Relaxed structures from a DFT study of these cases:
- pentakis(dimethylamido)tantalum adsorbed on a full inhibitor layer of acetic acid (bound by AcOH → C2H3O2* + ½ H2; 7.6 per nm²) on bare Ru(0001)
- the reaction Ta(NMe2)5 → C10H29N5Ta* + H* (by C-H scission; Ta(NMe2)5 = pentakis(dimethylamido)tantalum) at a full inhibitor layer of acetic acid (bound by AcOH → C2H3O2* + ½ H2; 7.6 per nm²) on bare Ru(0001)
- the reaction Ta(NMe2)5 → Ta(NMe2)4* + NMe2* (Ta(NMe2)5 = pentakis(dimethylamido)tantalum) at a full inhibitor layer of acetic acid (bound by AcOH → C2H3O2* + ½ H2; 7.6 per nm²) on bare Ru(0001)
- the reaction [C2H3O2]* + Ta(NMe2)5 → NMe2* + [C2H3O2]Ta(NMe2)4* (Ta(NMe2)5 = pentakis(dimethylamido)tantalum) at a full inhibitor layer of acetic acid (bound by AcOH → C2H3O2* + ½ H2; 7.6 per nm²) on bare Ru(0001)
- pentakis(dimethylamido)tantalum adsorbed on a full inhibitor layer of acetic acid (bound by AcOH → C2H3O2* + ½ H2; 7.6 per nm²), less one molecule per cell, on bare Ru(0001)
- the reaction Ta(NMe2)5 → C10H29N5Ta* + H* (by C-H scission; Ta(NMe2)5 = pentakis(dimethylamido)tantalum) at a full inhibitor layer of acetic acid (bound by AcOH → C2H3O2* + ½ H2; 7.6 per nm²), less one molecule per cell, on bare Ru(0001)
- the reaction [C2H3O2]* + Ta(NMe2)5 → NMe2* + [C2H3O2]Ta(NMe2)4* (Ta(NMe2)5 = pentakis(dimethylamido)tantalum) at a full inhibitor layer of acetic acid (bound by AcOH → C2H3O2* + ½ H2; 7.6 per nm²), less one molecule per cell, on bare Ru(0001)
- the reaction Ta(NMe2)5 → Ta(NMe2)4* + NMe2* (Ta(NMe2)5 = pentakis(dimethylamido)tantalum) at a full inhibitor layer of acetic acid (bound by AcOH → C2H3O2* + ½ H2; 7.6 per nm²), less one molecule per cell, on bare Ru(0001)

They can include metastable forms and reference structures, such as a clean host or a free molecule. Learned potentials proposed many of the starting structures, and made any amorphous part.

A slab (C32H63N5O22Ru100Ta), relaxed in r2SCAN+rVV10 with the first 50 atoms held:
223
Lattice="13.485 0 0 -6.7425 11.6784 0 0 0 32.5" pbc="T T F"
Ru 0 1.557 6
Ru 2.697 1.557 6
Ru 5.394 1.557 6
Ru 8.091 1.557 6
Ru 10.788 1.557 6
Ru -1.349 3.893 6
Ru 1.348 3.893 6
Ru 4.045 3.893 6
Ru 6.742 3.893 6
Ru 9.439 3.893 6
Ru -2.697 6.229 6
Ru 0 6.229 6
Ru 2.697 6.229 6
Ru 5.394 6.229 6
Ru 8.091 6.229 6
Ru -4.046 8.564 6
Ru -1.349 8.564 6
Ru 1.348 8.564 6
Ru 4.045 8.564 6
Ru 6.742 8.564 6
Ru -5.394 10.9 6
Ru -2.697 10.9 6
Ru 0 10.9 6
Ru 2.697 10.9 6
Ru 5.394 10.9 6
Ru 1.348 0.779 8.126
Ru 4.045 0.779 8.126
Ru 6.742 0.779 8.126
Ru 9.439 0.779 8.126
Ru 12.136 0.779 8.126
Ru 0 3.114 8.126
Ru 2.697 3.114 8.126
Ru 5.394 3.114 8.126
Ru 8.091 3.114 8.126
Ru 10.788 3.114 8.126
Ru -1.349 5.45 8.126
Ru 1.348 5.45 8.126
Ru 4.045 5.45 8.126
Ru 6.742 5.45 8.126
Ru 9.439 5.45 8.126
Ru -2.697 7.786 8.126
Ru 0 7.786 8.126
Ru 2.697 7.786 8.126
Ru 5.394 7.786 8.126
Ru 8.091 7.786 8.126
Ru -4.046 10.121 8.126
Ru -1.349 10.121 8.126
Ru 1.348 10.121 8.126
Ru 4.045 10.121 8.126
Ru 6.742 10.121 8.126
Ru 0.005 1.563 10.247
Ru 4.051 3.889 10.249
Ru 2.689 6.224 10.246
Ru 5.386 6.224 10.244
Ru -4.042 8.556 10.249
Ru 4.044 8.565 10.239
Ru 6.747 8.562 10.246
Ru -5.394 10.902 10.243
Ru 5.396 10.91 10.239
Ru 2.703 1.554 10.257
Ru 5.399 1.552 10.263
Ru 8.089 1.553 10.256
Ru 10.791 1.561 10.26
Ru -1.348 3.893 10.258
Ru 1.351 3.897 10.255
Ru 6.746 3.895 10.258
Ru 9.441 3.89 10.265
Ru -2.704 6.227 10.252
Ru -0.003 6.229 10.254
Ru 8.091 6.224 10.255
Ru -1.351 8.565 10.259
Ru 1.35 8.567 10.251
Ru -2.697 10.897 10.261
Ru -0.004 10.898 10.263
Ru 2.697 10.903 10.258
Ru 1.351 0.74 12.284
Ru 6.772 0.749 12.302
Ru 4.066 0.785 12.311
Ru 9.485 0.791 12.307
Ru 12.142 0.775 12.285
Ru 0.037 3.11 12.295
Ru 2.679 3.122 12.289
Ru 5.393 3.086 12.297
Ru 8.097 3.121 12.291
Ru 10.82 3.139 12.31
Ru -1.371 5.445 12.285
Ru 4.047 5.449 12.275
Ru 1.339 5.48 12.3
Ru 6.691 5.476 12.313
Ru 9.395 5.451 12.313
Ru -2.707 7.789 12.298
Ru 0.025 7.774 12.289
Ru 2.737 7.805 12.28
Ru 5.428 7.803 12.257
Ru 8.068 7.795 12.288
Ru -4.085 10.121 12.294
Ru -1.376 10.092 12.31
Ru 1.341 10.132 12.3
Ru 4.065 10.099 12.283
Ru 6.73 10.087 12.265
H 6.735 8.555 13.427
O 12.015 0.737 14.342
O 8.145 3.281 14.328
O -1.449 5.33 14.342
O 4.139 5.476 14.324
O 0.174 7.64 14.348
O 1.325 0.49 14.352
O 6.933 0.557 14.363
O 9.769 0.829 14.378
O 4.189 0.94 14.396
O 5.316 2.885 14.357
O 0.259 3.072 14.365
O 2.498 3.127 14.358
O 11.018 3.335 14.408
O 9.127 5.309 14.398
O 6.378 5.582 14.433
O 1.298 5.699 14.378
O -2.654 7.933 14.36
O 2.998 7.943 14.355
O -1.521 9.878 14.378
O 4.132 9.875 14.373
O -4.328 10.21 14.388
O 1.283 10.275 14.378
C 10.902 0.795 14.93
C 4.776 1.91 14.946
C 1.381 3.051 14.934
C -1.91 4.328 14.948
C 8.587 4.296 14.927
C 5.228 5.513 14.95
C 0.782 6.704 14.933
C -2.074 8.892 14.937
C 3.609 8.877 14.935
C -4.929 11.169 14.941
C 0.741 11.263 14.944
C 10.934 0.792 16.432
C 4.866 1.934 16.447
C 1.405 2.932 16.433
C 8.474 4.229 16.421
C -1.784 4.373 16.446
C 0.878 6.823 16.429
C 3.78 8.77 16.426
C -2.046 8.872 16.44
C -5.116 11.099 16.431
C 0.733 11.298 16.446
C 5.113 5.538 16.451
H 0.759 0.008 16.726
H 5.914 2.043 16.727
H 2.165 2.21 16.723
H 7.478 3.865 16.667
H -0.743 4.563 16.696
H 4.086 5.32 16.74
H 1.137 7.851 16.683
H 4.822 8.97 16.683
H -5.237 10.059 16.731
H 7.952 0.542 16.782
H 11.916 1.096 16.79
H 10.157 1.445 16.828
H 0.434 2.622 16.812
H 4.32 2.8 16.824
H 9.188 3.493 16.792
H -2.38 5.207 16.823
H 1.624 6.138 16.826
H 5.382 6.533 16.812
H 3.484 7.785 16.771
H -2.422 7.92 16.812
H -1.025 9.031 16.784
H -2.664 9.691 16.813
H -0.301 11.304 16.79
H 3.99 11.455 16.776
H 4.462 1.021 16.881
H 11.379 3.445 16.908
H 1.676 3.9 16.862
H 5.791 4.819 16.902
H 8.665 5.193 16.886
H -0.096 6.606 16.87
H 3.163 9.522 16.922
H 1.249 10.435 16.861
H -4.229 11.503 16.926
H 8.777 7.932 17.121
H 7.331 6.809 17.48
C 8.048 7.54 17.824
H 6.618 9.794 18.292
H 5.015 10.453 18.62
H 6.884 3.844 18.784
H -3.528 8.733 18.998
H 3.242 6.143 19.139
H 3.826 7.815 19.094
N 8.02 7.916 19.089
C 5.977 10.187 19.078
H 8.982 4.899 19.176
H -4.819 9.924 19.257
H 5.399 4.516 19.473
C -4.481 8.913 19.504
H 6.414 11.127 19.451
C 6.436 4.271 19.691
C 3.555 6.996 19.761
N 7.164 5.445 20.133
N 5.795 9.222 20.143
C 8.588 5.145 20.171
H 2.68 7.302 20.352
H 6.455 3.478 20.455
Ta 6.541 7.352 20.498
H 3.812 9.878 20.531
H 9.158 5.99 20.562
N 4.669 6.647 20.616
H -4.325 8.858 20.582
H 8.78 4.28 20.822
H 3.872 4.741 21.105
C 4.767 9.714 21.052
H 5.064 10.678 21.489
C 4.288 5.638 21.586
H 4.593 9.01 21.868
H 5.146 5.326 22.183
H 3.518 6.029 22.267
N 7.291 7.576 22.316
H 7.242 9.68 22.294
H 7.528 5.527 22.715
C 7.482 8.862 22.971
C 7.636 6.487 23.216
H -4.96 8.974 23.297
H 8.674 6.585 23.561
H 6.849 8.95 23.865
H 6.993 6.493 24.106

A slab (C32H63N5O22Ru100Ta), relaxed in r2SCAN+rVV10 with the first 50 atoms held:
223
Lattice="13.485 0 0 -6.7425 11.6784 0 0 0 32.5" pbc="T T F"
Ru 0 1.557 6
Ru 2.697 1.557 6
Ru 5.394 1.557 6
Ru 8.091 1.557 6
Ru 10.788 1.557 6
Ru -1.349 3.893 6
Ru 1.348 3.893 6
Ru 4.045 3.893 6
Ru 6.742 3.893 6
Ru 9.439 3.893 6
Ru -2.697 6.229 6
Ru 0 6.229 6
Ru 2.697 6.229 6
Ru 5.394 6.229 6
Ru 8.091 6.229 6
Ru -4.046 8.564 6
Ru -1.349 8.564 6
Ru 1.348 8.564 6
Ru 4.045 8.564 6
Ru 6.742 8.564 6
Ru -5.394 10.9 6
Ru -2.697 10.9 6
Ru 0 10.9 6
Ru 2.697 10.9 6
Ru 5.394 10.9 6
Ru 1.348 0.779 8.126
Ru 4.045 0.779 8.126
Ru 6.742 0.779 8.126
Ru 9.439 0.779 8.126
Ru 12.136 0.779 8.126
Ru 0 3.114 8.126
Ru 2.697 3.114 8.126
Ru 5.394 3.114 8.126
Ru 8.091 3.114 8.126
Ru 10.788 3.114 8.126
Ru -1.349 5.45 8.126
Ru 1.348 5.45 8.126
Ru 4.045 5.45 8.126
Ru 6.742 5.45 8.126
Ru 9.439 5.45 8.126
Ru -2.697 7.786 8.126
Ru 0 7.786 8.126
Ru 2.697 7.786 8.126
Ru 5.394 7.786 8.126
Ru 8.091 7.786 8.126
Ru -4.046 10.121 8.126
Ru -1.349 10.121 8.126
Ru 1.348 10.121 8.126
Ru 4.045 10.121 8.126
Ru 6.742 10.121 8.126
Ru 0.004 1.563 10.246
Ru -2.703 6.228 10.249
Ru 2.69 6.225 10.247
Ru 5.386 6.224 10.243
Ru -4.042 8.556 10.247
Ru 4.043 8.565 10.24
Ru 6.747 8.562 10.245
Ru -5.394 10.902 10.241
Ru 5.395 10.911 10.239
Ru 2.702 1.555 10.256
Ru 5.4 1.552 10.263
Ru 8.089 1.554 10.26
Ru 10.79 1.561 10.261
Ru -1.348 3.892 10.257
Ru 1.351 3.897 10.255
Ru 4.051 3.889 10.25
Ru 6.746 3.893 10.261
Ru 9.44 3.889 10.266
Ru -0.002 6.23 10.254
Ru 8.091 6.224 10.252
Ru -1.35 8.566 10.259
Ru 1.35 8.566 10.253
Ru -2.697 10.895 10.26
Ru -0.005 10.898 10.265
Ru 2.696 10.904 10.259
Ru 1.35 0.741 12.282
Ru 6.772 0.748 12.306
Ru 4.063 0.783 12.304
Ru 9.483 0.792 12.311
Ru 12.141 0.776 12.286
Ru 0.037 3.11 12.294
Ru 2.679 3.121 12.289
Ru 5.392 3.084 12.302
Ru 8.096 3.124 12.302
Ru 10.819 3.14 12.31
Ru -1.369 5.445 12.281
Ru 4.048 5.449 12.276
Ru 1.339 5.481 12.299
Ru 6.691 5.477 12.308
Ru 9.395 5.453 12.306
Ru -2.706 7.788 12.295
Ru 0.025 7.774 12.291
Ru 2.738 7.805 12.285
Ru 5.427 7.803 12.257
Ru 8.067 7.796 12.285
Ru -4.087 10.12 12.291
Ru -1.377 10.09 12.315
Ru 1.34 10.131 12.3
Ru 4.064 10.1 12.283
Ru 6.729 10.088 12.264
H 6.73 8.558 13.424
O 1.32 0.493 14.349
O 12.012 0.741 14.345
O -1.443 5.331 14.335
O 4.148 5.476 14.326
O 6.932 0.55 14.369
O 9.766 0.831 14.384
O 4.178 0.92 14.379
O 5.308 2.865 14.367
O 0.258 3.073 14.362
O 2.497 3.123 14.357
O 8.147 3.309 14.351
O 11.016 3.34 14.406
O 9.14 5.333 14.38
O 6.386 5.592 14.419
O 1.303 5.7 14.375
O 0.174 7.639 14.35
O -2.671 7.929 14.354
O 3.011 7.944 14.369
O -1.538 9.872 14.388
O 4.139 9.879 14.37
O -4.345 10.207 14.381
O 1.283 10.27 14.377
C 10.9 0.802 14.935
C 4.773 1.879 14.942
C 1.38 3.049 14.933
C -1.912 4.336 14.943
C 8.601 4.33 14.931
C 5.241 5.51 14.944
C 0.786 6.703 14.932
C -2.121 8.899 14.941
C 3.629 8.878 14.94
C -4.944 11.167 14.938
C 0.742 11.255 14.947
C 10.941 0.817 16.438
C 4.867 1.856 16.442
C 1.402 2.928 16.431
C 8.498 4.316 16.428
C -1.794 4.394 16.439
C 5.147 5.454 16.444
C 0.888 6.818 16.429
C 3.829 8.783 16.43
C -2.157 8.897 16.445
C -5.138 11.094 16.426
C 0.728 11.277 16.449
H 5.902 2.043 16.727
H 2.153 2.199 16.72
H 7.446 4.3 16.702
H -0.739 4.464 16.696
H 1.138 7.847 16.685
H 4.859 9.057 16.668
H -5.135 10.056 16.745
H -6.072 11.584 16.7
H 7.853 0.558 16.799
H 4.54 0.896 16.836
H 11.883 1.246 16.777
H 10.096 1.376 16.836
H 0.429 2.623 16.807
H 8.956 3.4 16.806
H 5.443 4.455 16.762
H -2.283 5.305 16.788
H 4.117 5.623 16.752
H 1.643 6.138 16.819
H 3.609 7.781 16.788
H -2.754 8.06 16.809
H -1.137 8.819 16.823
H -2.578 9.84 16.795
H -0.303 11.174 16.787
H 4.136 11.467 16.798
H 4.246 2.653 16.856
H 11.253 3.523 16.919
H 1.68 3.893 16.863
H 8.983 5.185 16.863
H 5.817 6.175 16.91
H -0.082 6.585 16.872
H 3.17 9.493 16.932
H 1.321 10.462 16.856
H -4.315 11.613 16.922
H 7.014 8.066 17.3
H 8.193 6.831 17.749
C 7.713 7.748 18.087
H 8.488 8.523 18.163
H 7.272 2.743 18.53
H 5.94 3.839 18.927
H 9.977 4.733 18.992
H 5.557 9.028 19.003
H 4.631 6.871 19.052
H -2.212 6.063 19.232
H 3.751 5.355 19.299
C 6.744 3.241 19.354
C -3.203 5.668 19.439
N 7.042 7.559 19.355
C 4.243 6.196 19.811
H -3.356 8.285 19.84
C 6.312 8.745 19.752
H 9.274 2.717 19.909
H 6.989 9.605 19.868
H 6.295 2.452 19.976
N 7.653 4.065 20.132
N 9.438 6.323 20.208
H 3.463 6.715 20.387
Ta 7.306 5.99 20.586
C 8.71 3.246 20.692
N 5.308 5.726 20.672
C -3.532 7.612 20.684
H 5.796 8.588 20.702
H 4.29 3.932 21.14
H -2.585 7.471 21.213
H 9.419 3.845 21.263
H 8.291 2.478 21.359
H -4.247 8.08 21.358
C 4.775 4.781 21.641
H 5.568 4.39 22.282
H 4.018 5.256 22.283
N 7.525 6.439 22.512
H 9.448 5.609 22.715
H 5.633 7.328 22.736
C 8.686 6.103 23.317
C 6.533 7.135 23.316
H 6.925 8.093 23.683
H 9.135 7.004 23.759
H 8.411 5.435 24.144
H 6.254 6.539 24.196

A slab (C22H33O22Ru100), relaxed in r2SCAN+rVV10 with the first 50 atoms held:
177
Lattice="13.485 0 0 -6.7425 11.6784 0 0 0 25" pbc="T T F"
Ru 0 1.557 6
Ru 2.697 1.557 6
Ru 5.394 1.557 6
Ru 8.091 1.557 6
Ru 10.788 1.557 6
Ru -1.349 3.893 6
Ru 1.348 3.893 6
Ru 4.045 3.893 6
Ru 6.742 3.893 6
Ru 9.439 3.893 6
Ru -2.697 6.229 6
Ru 0 6.229 6
Ru 2.697 6.229 6
Ru 5.394 6.229 6
Ru 8.091 6.229 6
Ru -4.046 8.564 6
Ru -1.349 8.564 6
Ru 1.348 8.564 6
Ru 4.045 8.564 6
Ru 6.742 8.564 6
Ru -5.394 10.9 6
Ru -2.697 10.9 6
Ru 0 10.9 6
Ru 2.697 10.9 6
Ru 5.394 10.9 6
Ru 1.348 0.779 8.126
Ru 4.045 0.779 8.126
Ru 6.742 0.779 8.126
Ru 9.439 0.779 8.126
Ru 12.136 0.779 8.126
Ru 0 3.114 8.126
Ru 2.697 3.114 8.126
Ru 5.394 3.114 8.126
Ru 8.091 3.114 8.126
Ru 10.788 3.114 8.126
Ru -1.349 5.45 8.126
Ru 1.348 5.45 8.126
Ru 4.045 5.45 8.126
Ru 6.742 5.45 8.126
Ru 9.439 5.45 8.126
Ru -2.697 7.786 8.126
Ru 0 7.786 8.126
Ru 2.697 7.786 8.126
Ru 5.394 7.786 8.126
Ru 8.091 7.786 8.126
Ru -4.046 10.121 8.126
Ru -1.349 10.121 8.126
Ru 1.348 10.121 8.126
Ru 4.045 10.121 8.126
Ru 6.742 10.121 8.126
Ru 0.004 1.562 10.249
Ru -2.704 6.228 10.25
Ru 2.69 6.226 10.25
Ru 5.388 6.226 10.247
Ru -4.045 8.557 10.247
Ru 4.048 8.565 10.243
Ru 6.746 8.562 10.243
Ru -5.395 10.899 10.244
Ru 5.396 10.907 10.241
Ru 2.702 1.553 10.259
Ru 5.399 1.553 10.262
Ru 8.089 1.555 10.26
Ru 10.79 1.561 10.261
Ru -1.349 3.891 10.257
Ru 1.351 3.897 10.256
Ru 4.052 3.889 10.253
Ru 6.747 3.894 10.262
Ru 9.439 3.889 10.268
Ru -0.002 6.231 10.254
Ru 8.088 6.227 10.254
Ru -1.35 8.566 10.258
Ru 1.352 8.567 10.254
Ru -2.699 10.895 10.26
Ru -0.004 10.898 10.263
Ru 2.698 10.902 10.259
Ru 5.428 7.802 12.245
Ru 6.729 10.089 12.249
Ru 1.35 0.738 12.29
Ru 6.772 0.749 12.307
Ru 4.064 0.783 12.306
Ru 9.483 0.79 12.308
Ru 12.139 0.775 12.288
Ru 0.035 3.11 12.295
Ru 2.677 3.121 12.291
Ru 5.393 3.083 12.302
Ru 8.096 3.125 12.305
Ru 10.818 3.142 12.311
Ru -1.371 5.445 12.281
Ru 4.047 5.449 12.284
Ru 1.337 5.482 12.301
Ru 6.689 5.489 12.311
Ru 9.394 5.453 12.309
Ru -2.705 7.79 12.294
Ru 0.024 7.775 12.29
Ru 2.74 7.806 12.289
Ru 8.065 7.795 12.27
Ru -4.097 10.114 12.292
Ru -1.379 10.093 12.31
Ru 1.342 10.134 12.299
Ru 4.075 10.093 12.288
O 12.003 0.743 14.346
O -1.449 5.334 14.332
O 4.148 5.472 14.342
O 0.168 7.641 14.344
O 1.316 0.472 14.364
O 6.925 0.548 14.365
O 9.758 0.826 14.375
O 4.175 0.929 14.381
O 5.307 2.873 14.361
O 0.251 3.068 14.36
O 2.489 3.12 14.354
O 8.134 3.323 14.354
O 11.009 3.344 14.404
O 9.127 5.345 14.386
O 1.295 5.702 14.373
O 6.381 5.654 14.409
O -2.671 7.936 14.35
O 3.003 7.951 14.373
O -1.551 9.886 14.374
O 4.184 9.854 14.37
O -4.414 10.153 14.371
O 1.281 10.27 14.373
C 10.889 0.806 14.933
C 4.758 1.897 14.942
C 1.373 3.041 14.932
C -1.916 4.337 14.942
C 8.552 4.36 14.937
C 0.776 6.705 14.931
C -2.134 8.916 14.935
C 3.634 8.875 14.948
C -4.998 11.117 14.942
C 0.725 11.248 14.945
C 5.242 5.556 14.953
C 10.915 0.838 16.434
C 4.818 1.907 16.443
C 1.395 2.906 16.427
C -1.786 4.389 16.437
C 8.375 4.387 16.428
C 0.869 6.819 16.425
C 3.791 8.807 16.443
C -2.184 8.934 16.436
C -5.236 11.002 16.422
C 0.686 11.256 16.445
C 5.18 5.568 16.455
H 2.119 2.143 16.703
H 7.495 3.803 16.689
H -0.738 4.54 16.685
H 1.138 7.842 16.684
H 4.813 9.073 16.714
H -5.222 9.957 16.723
H -6.188 11.469 16.673
H 7.897 0.492 16.812
H 11.872 1.223 16.781
H 10.094 1.448 16.809
H 5.858 2.015 16.75
H 0.414 2.635 16.806
H 4.26 2.766 16.816
H 5.587 4.632 16.833
H -2.346 5.25 16.806
H 8.287 5.412 16.784
H 4.147 5.664 16.781
H 1.605 6.123 16.823
H 3.542 7.819 16.816
H -2.839 8.147 16.805
H -1.175 8.787 16.823
H -2.535 9.909 16.773
H -0.355 11.254 16.766
H 4.049 11.5 16.81
H 4.404 0.989 16.857
H 11.342 3.477 16.907
H 1.717 3.851 16.869
H 9.237 3.921 16.902
H 5.789 6.38 16.853
H -0.109 6.609 16.862
H 3.122 9.536 16.903
H 1.191 10.384 16.855
H -4.444 11.529 16.959

A slab (C32H63N5O22Ru100Ta, net moment 0.9 μB), relaxed in r2SCAN+rVV10 with the first 50 atoms held:
223
Lattice="13.485 0 0 -6.7425 11.6784 0 0 0 32.5" pbc="T T F"
Ru 0 1.557 6
Ru 2.697 1.557 6
Ru 5.394 1.557 6
Ru 8.091 1.557 6
Ru 10.788 1.557 6
Ru -1.349 3.893 6
Ru 1.348 3.893 6
Ru 4.045 3.893 6
Ru 6.742 3.893 6
Ru 9.439 3.893 6
Ru -2.697 6.229 6
Ru 0 6.229 6
Ru 2.697 6.229 6
Ru 5.394 6.229 6
Ru 8.091 6.229 6
Ru -4.046 8.564 6
Ru -1.349 8.564 6
Ru 1.348 8.564 6
Ru 4.045 8.564 6
Ru 6.742 8.564 6
Ru -5.394 10.9 6
Ru -2.697 10.9 6
Ru 0 10.9 6
Ru 2.697 10.9 6
Ru 5.394 10.9 6
Ru 1.348 0.779 8.126
Ru 4.045 0.779 8.126
Ru 6.742 0.779 8.126
Ru 9.439 0.779 8.126
Ru 12.136 0.779 8.126
Ru 0 3.114 8.126
Ru 2.697 3.114 8.126
Ru 5.394 3.114 8.126
Ru 8.091 3.114 8.126
Ru 10.788 3.114 8.126
Ru -1.349 5.45 8.126
Ru 1.348 5.45 8.126
Ru 4.045 5.45 8.126
Ru 6.742 5.45 8.126
Ru 9.439 5.45 8.126
Ru -2.697 7.786 8.126
Ru 0 7.786 8.126
Ru 2.697 7.786 8.126
Ru 5.394 7.786 8.126
Ru 8.091 7.786 8.126
Ru -4.046 10.121 8.126
Ru -1.349 10.121 8.126
Ru 1.348 10.121 8.126
Ru 4.045 10.121 8.126
Ru 6.742 10.121 8.126
Ru 0.004 1.563 10.246
Ru -2.703 6.227 10.249
Ru 2.69 6.225 10.247
Ru 5.385 6.224 10.243
Ru -4.042 8.555 10.246
Ru 4.043 8.565 10.24
Ru 6.747 8.562 10.245
Ru -5.394 10.902 10.241
Ru 5.394 10.911 10.239
Ru 2.702 1.555 10.256
Ru 5.4 1.553 10.263
Ru 8.089 1.554 10.261
Ru 10.79 1.562 10.261
Ru -1.348 3.892 10.258
Ru 1.351 3.898 10.255
Ru 4.051 3.889 10.25
Ru 6.747 3.893 10.26
Ru 9.44 3.888 10.266
Ru -0.002 6.23 10.254
Ru 8.091 6.224 10.251
Ru -1.35 8.566 10.259
Ru 1.35 8.567 10.253
Ru -2.696 10.896 10.26
Ru -0.005 10.898 10.264
Ru 2.696 10.904 10.259
Ru 1.35 0.74 12.283
Ru 6.772 0.748 12.306
Ru 4.064 0.783 12.304
Ru 9.484 0.792 12.311
Ru 12.141 0.776 12.286
Ru 0.037 3.11 12.294
Ru 2.678 3.121 12.289
Ru 5.392 3.084 12.301
Ru 8.096 3.125 12.304
Ru 10.819 3.141 12.311
Ru -1.37 5.445 12.282
Ru 4.047 5.449 12.276
Ru 1.339 5.481 12.3
Ru 6.691 5.477 12.305
Ru 9.395 5.453 12.306
Ru -2.705 7.789 12.294
Ru 0.025 7.774 12.291
Ru 2.738 7.805 12.286
Ru 5.427 7.803 12.256
Ru 8.068 7.795 12.285
Ru -4.087 10.121 12.29
Ru -1.377 10.09 12.314
Ru 1.341 10.132 12.3
Ru 4.064 10.1 12.283
Ru 6.729 10.088 12.264
H 6.731 8.56 13.422
O 1.319 0.489 14.349
O 12.012 0.742 14.341
O -1.446 5.332 14.334
O 4.15 5.478 14.325
O 0.174 7.639 14.349
O -2.67 7.931 14.35
O 6.931 0.552 14.366
O 9.767 0.831 14.383
O 4.179 0.924 14.378
O 5.308 2.869 14.361
O 0.257 3.073 14.361
O 2.496 3.123 14.355
O 8.144 3.313 14.351
O 11.014 3.341 14.404
O 9.136 5.336 14.377
O 6.387 5.596 14.409
O 1.302 5.7 14.373
O 3.012 7.944 14.367
O -1.538 9.874 14.383
O 4.139 9.879 14.369
O -4.343 10.206 14.375
O 1.282 10.271 14.375
C 10.902 0.802 14.934
C 4.773 1.884 14.94
C 1.379 3.049 14.932
C -1.918 4.338 14.944
C 8.592 4.337 14.932
C 5.245 5.52 14.941
C 0.786 6.704 14.932
C -2.123 8.903 14.939
C 3.629 8.879 14.941
C -4.944 11.161 14.936
C 0.741 11.257 14.946
C 10.95 0.815 16.435
C 4.865 1.87 16.439
C 1.401 2.929 16.429
C 8.477 4.332 16.428
C -1.809 4.397 16.44
C 5.158 5.485 16.44
C 0.892 6.818 16.427
C 3.832 8.782 16.429
C -2.165 8.903 16.441
C -5.142 11.078 16.423
C 0.726 11.278 16.447
H 5.901 2.053 16.724
H 2.153 2.199 16.718
H 7.425 4.28 16.694
H -0.755 4.467 16.702
H 1.125 7.851 16.686
H 4.872 9.019 16.661
H -5.134 10.038 16.735
H -6.079 11.56 16.698
H 7.844 0.561 16.798
H 4.531 0.915 16.841
H 10.085 1.336 16.843
H 11.875 1.282 16.769
H 0.428 2.623 16.806
H 4.25 2.674 16.845
H 8.961 3.434 16.818
H 5.446 4.49 16.775
H -2.303 5.304 16.792
H 4.132 5.667 16.752
H 1.66 6.151 16.813
H 3.58 7.791 16.794
H -2.789 8.087 16.804
H -1.148 8.789 16.821
H -2.553 9.86 16.792
H -0.305 11.17 16.784
H 4.195 11.462 16.792
H 11.238 3.525 16.916
H 1.679 3.893 16.861
H 8.927 5.218 16.865
H 5.838 6.207 16.893
H -0.071 6.567 16.875
H 3.203 9.517 16.933
H 1.323 10.466 16.855
H -4.323 11.598 16.925
H 7.043 8.093 17.419
H 8.293 6.948 17.919
C 7.72 7.817 18.241
H 8.422 8.655 18.371
H 7.225 2.711 18.573
H 5.872 3.8 18.921
H 4.609 6.846 19.015
H 9.826 4.495 19.099
H 5.478 8.982 19.084
H 3.686 5.353 19.255
H -2.303 5.767 19.334
C 6.646 3.185 19.379
C 10.17 5.424 19.526
N 6.998 7.55 19.465
C 4.188 6.188 19.771
H 6.155 2.375 19.94
H -3.238 8.018 19.871
C 6.202 8.694 19.861
H 6.842 9.572 20.043
H 9.096 2.583 20.153
N 7.499 3.978 20.241
N 9.336 6.149 20.273
H 3.405 6.733 20.321
Ta 7.235 5.934 20.65
N 5.22 5.704 20.661
C -3.561 7.416 20.726
H 5.643 8.486 20.775
C 8.487 3.135 20.885
H 4.184 3.906 21.086
H -4.288 7.991 21.298
H -2.689 7.226 21.36
H 7.998 2.386 21.525
H 9.166 3.723 21.503
C 4.647 4.758 21.605
H 3.863 5.23 22.214
H 5.412 4.367 22.279
N 7.404 6.375 22.583
H 9.343 5.592 22.825
H 5.488 7.218 22.775
C 8.561 6.075 23.409
C 6.38 7.04 23.372
H 8.979 6.992 23.85
H 6.743 8.003 23.755
H 8.288 5.409 24.239
H 6.097 6.429 24.241
